Relaxed structures from a DFT study of these cases:
- methoxo(methyl)bis(methylcyclopentadienyl)hafnium adsorbed on a full inhibitor layer of acetylacetone (enol) (bound by Hacac → C5H7O2* + ½ H2; 2.7 per nm²) on bare Cu(111)
- the reaction [C5H7O2]* + Hf(MeCp)2Me(OMe) → Me* + [C5H7O2]Hf(MeCp)2(OMe)* (Hf(MeCp)2Me(OMe) = methoxo(methyl)bis(methylcyclopentadienyl)hafnium) at a full inhibitor layer of acetylacetone (enol) (bound by Hacac → C5H7O2* + ½ H2; 2.7 per nm²) on bare Cu(111)
- methoxo(methyl)bis(methylcyclopentadienyl)hafnium adsorbed on a full inhibitor layer of acetylacetone (enol) (bound by Hacac → C5H7O2* + ½ H2; 2.7 per nm²), less one molecule per cell, on bare Cu(111)
- the reaction Hf(MeCp)2Me(OMe) → Hf(MeCp)2(OMe)* + Me* (Hf(MeCp)2Me(OMe) = methoxo(methyl)bis(methylcyclopentadienyl)hafnium) at a full inhibitor layer of acetylacetone (enol) (bound by Hacac → C5H7O2* + ½ H2; 2.7 per nm²), less one molecule per cell, on bare Cu(111)

They can include metastable forms and reference structures, such as a clean host or a free molecule. Learned potentials proposed many of the starting structures, and made any amorphous part.

A slab (C15Cu108H21O6), relaxed in r2SCAN+rVV10 with the first 54 atoms held:
150
Lattice="13.0813 0 0 -6.5407 11.3288 0 0 0 25" pbc="T T F"
Cu 2.907 0 6
Cu 7.267 0 6
Cu 11.628 0 6
Cu 0.727 1.259 6
Cu 5.087 1.259 6
Cu 9.448 1.259 6
Cu -1.454 2.518 6
Cu 2.907 2.518 6
Cu 7.267 2.518 6
Cu 0.727 3.776 6
Cu 5.087 3.776 6
Cu 9.448 3.776 6
Cu -1.454 5.035 6
Cu 2.907 5.035 6
Cu 7.267 5.035 6
Cu -3.634 6.294 6
Cu 0.727 6.294 6
Cu 5.087 6.294 6
Cu -1.454 7.553 6
Cu 2.907 7.553 6
Cu 7.267 7.553 6
Cu -3.634 8.811 6
Cu 0.727 8.811 6
Cu 5.087 8.811 6
Cu -5.814 10.07 6
Cu -1.453 10.07 6
Cu 2.907 10.07 6
Cu 1.454 0 8.056
Cu 5.814 0 8.056
Cu 10.174 0 8.056
Cu -0.727 1.259 8.056
Cu 3.634 1.259 8.056
Cu 7.994 1.259 8.056
Cu 1.454 2.518 8.056
Cu 5.814 2.518 8.056
Cu 10.174 2.518 8.056
Cu -0.727 3.776 8.056
Cu 3.634 3.776 8.056
Cu 7.994 3.776 8.056
Cu -2.907 5.035 8.056
Cu 1.454 5.035 8.056
Cu 5.814 5.035 8.056
Cu -0.727 6.294 8.056
Cu 3.634 6.294 8.056
Cu 7.994 6.294 8.056
Cu -2.907 7.553 8.056
Cu 1.454 7.553 8.056
Cu 5.814 7.553 8.056
Cu -5.087 8.811 8.056
Cu -0.727 8.811 8.056
Cu 3.634 8.811 8.056
Cu -2.907 10.07 8.056
Cu 1.454 10.07 8.056
Cu 5.814 10.07 8.056
Cu 2.166 1.24 10.125
Cu 6.516 1.232 10.093
Cu 10.897 1.245 10.108
Cu -0.003 2.498 10.11
Cu 4.375 2.509 10.135
Cu 8.723 2.489 10.085
Cu -2.172 3.764 10.085
Cu 2.17 3.768 10.072
Cu 6.535 3.775 10.133
Cu -0.004 5.036 10.077
Cu 4.352 5.006 10.108
Cu 8.697 5.033 10.112
Cu -2.207 6.281 10.107
Cu 2.172 6.285 10.089
Cu 6.528 6.259 10.101
Cu -0.008 7.536 10.086
Cu 4.345 7.544 10.071
Cu 8.714 7.538 10.113
Cu -2.191 8.808 10.105
Cu 2.169 8.796 10.083
Cu 6.533 8.813 10.087
Cu -4.372 10.064 10.114
Cu -0.011 10.054 10.093
Cu 4.353 10.066 10.1
Cu -2.197 11.313 10.115
Cu 2.189 11.325 10.105
Cu 13.08 -0.001 10.15
Cu 9.456 3.736 12.044
Cu 2.888 0.014 12.138
Cu -1.452 2.534 12.12
Cu 7.291 2.451 12.078
Cu 2.89 2.562 12.094
Cu 0.728 3.814 12.104
Cu -1.433 5.024 12.111
Cu 2.876 5.043 12.13
Cu 0.72 6.288 12.139
Cu 5.034 6.313 12.091
Cu -1.433 7.522 12.138
Cu 2.881 7.53 12.137
Cu 7.212 7.529 12.068
Cu -3.611 8.752 12.127
Cu 0.729 8.775 12.138
Cu 5.042 8.774 12.13
Cu -1.414 9.999 12.144
Cu 2.882 10.011 12.123
Cu 0.745 11.279 12.11
Cu 5.064 11.256 12.14
Cu 9.412 1.211 12.199
Cu 0.715 1.301 12.206
Cu 5.125 1.268 12.166
Cu 5.043 3.774 12.233
Cu 7.255 5.011 12.204
Cu -3.595 6.285 12.196
Cu 7.199 10.005 12.162
O 4.352 0.075 13.721
O -4.556 10.065 13.728
O 10.795 1.404 13.761
O 8.568 5.466 13.867
O 6.101 4.252 13.964
O 0.497 1.339 14.184
H 8.961 3.076 14.737
C 10.803 2.033 14.892
C 4.222 0.055 15.001
H 1.716 3.612 15.02
C 5.947 4.953 15.02
H 3.903 5.466 14.951
C 8.226 5.953 15.003
H -3.571 7.644 15.018
C -4.533 10.263 14.995
C 0.205 2.151 15.109
H 5.493 1.71 15.386
C 9.459 2.395 15.439
H 6.499 10.514 15.414
H 8.839 1.495 15.487
C -1.112 2.419 15.544
H 7.042 8.846 15.477
H 6.256 0.144 15.57
C 4.585 4.946 15.638
C 6.974 5.731 15.584
C -3.426 10.825 15.646
H 4.219 3.92 15.719
C -3.832 6.809 15.679
C 7.319 9.869 15.746
C 5.332 0.697 15.769
C 1.349 2.88 15.753
H -2.913 6.23 15.809
H 2.168 2.183 15.945
H 9.512 2.866 16.419
H -1.227 3.027 16.432
H 6.765 6.228 16.522
H 4.553 5.437 16.609
H 8.918 7.191 16.643
H 1.069 3.408 16.663
H -3.464 10.9 16.724
H 5.148 0.722 16.842
H -5.643 9.956 16.825
